Relaxed structures: P63/mmc Mg(0001) on Fm-3m LaN(100)

5 cells of Mg(0001) on 3 of LaN(100), with [1-100] along [001]; the film is strained by +1.0% and −2.8% in the plane and +0.5% along its normal. The learned potential PET-MAD placed the film on the substrate, for up to three pairs of terminations. DFT then relaxed up to 6 Å on each side of the interface, with the rest of the substrate held and the rest of the film rigid, and the same atoms of each slab alone.

The interface (La27Mg25N27), relaxed in r2SCAN+rVV10:
79
Lattice="3.7406 3.7406 0 -7.4812 3.7406 0 0 0 48" pbc="T T F"
La 0.002 0.002 6.731
La -3.738 3.743 6.731
La 0.002 3.743 6.731
N -1.877 1.858 6.824
N -5.617 5.598 6.824
N -1.877 5.598 6.824
N -0.004 0.003 9.176
N -3.744 3.743 9.176
N -0.004 3.743 9.176
La -1.868 1.871 9.257
La -5.608 5.611 9.257
La -1.867 5.611 9.257
La 0 0 11.852
N -1.87 1.87 11.852
N 1.87 1.87 11.852
La -3.741 3.741 11.852
La 0 3.741 11.852
N -1.87 5.611 11.852
N 0 0 14.497
La -1.87 1.87 14.497
La 1.87 1.87 14.497
N -3.741 3.741 14.497
N 0 3.741 14.497
La -1.87 5.611 14.497
La 0 0 17.142
N -1.87 1.87 17.142
N 1.87 1.87 17.142
La -3.741 3.741 17.142
La 0 3.741 17.142
N -1.87 5.611 17.142
N 0 0 19.787
La -1.87 1.87 19.787
La 1.87 1.87 19.787
N -3.741 3.741 19.787
N 0 3.741 19.787
La -1.87 5.611 19.787
La 0 0 22.432
N -1.87 1.87 22.432
N 1.87 1.87 22.432
La -3.741 3.741 22.432
La 0 3.741 22.432
N -1.87 5.611 22.432
La -1.871 1.869 25.048
La -5.611 5.61 25.05
La -1.872 5.607 25.049
N 0.002 0.001 25.135
N -3.738 3.745 25.147
N 0.002 3.74 25.147
N -1.847 1.838 27.631
La -3.744 3.731 27.614
La -0.003 3.738 27.614
N -1.9 5.636 27.633
La -3.739 7.48 27.59
N 1.869 1.869 27.657
Mg -1.775 1.771 29.745
Mg -1.982 5.687 29.747
Mg -5.598 5.622 29.809
Mg -3.654 3.624 31.223
Mg -0.102 3.834 31.224
Mg 0.052 0.055 31.887
Mg -1.487 5.428 33.438
Mg -2.055 2.264 33.45
Mg 0.948 3.026 33.766
Mg -4.481 4.671 33.76
Mg -3.794 2.926 36.227
Mg -0.801 3.674 36.227
Mg 2.191 4.422 36.227
Mg -6.038 5.17 36.227
Mg -3.046 5.918 36.227
Mg -2.087 2.386 38.832
Mg 0.906 3.134 38.832
Mg -7.324 3.882 38.832
Mg -4.331 4.63 38.832
Mg -1.339 5.378 38.832
Mg -3.794 2.925 41.46
Mg -0.801 3.674 41.46
Mg 2.191 4.422 41.46
Mg -6.038 5.17 41.46
Mg -3.046 5.918 41.46

The strained slab of P63/mmc Mg(0001) alone (Mg25), relaxed in r2SCAN+rVV10:
25
Lattice="3.7406 3.7406 0 -7.4812 3.7406 0 0 0 24" pbc="T T F"
Mg 1.419 1.418 6.723
Mg -3.818 2.914 6.724
Mg -0.826 3.662 6.724
Mg 2.167 4.411 6.724
Mg -3.07 5.907 6.724
Mg 0.128 0.139 9.4
Mg -2.117 2.384 9.4
Mg 0.876 3.132 9.4
Mg -4.361 4.628 9.4
Mg -1.368 5.376 9.4
Mg 1.421 1.423 11.999
Mg -3.816 2.92 11.999
Mg -0.823 3.668 11.999
Mg 2.169 4.416 11.999
Mg -3.068 5.912 11.999
Mg 0.136 0.135 14.604
Mg -2.109 2.379 14.604
Mg 0.884 3.127 14.604
Mg -4.353 4.624 14.604
Mg -1.361 5.372 14.604
Mg 1.421 1.423 17.231
Mg -3.816 2.919 17.231
Mg -0.824 3.667 17.231
Mg 2.169 4.415 17.231
Mg -3.068 5.912 17.231
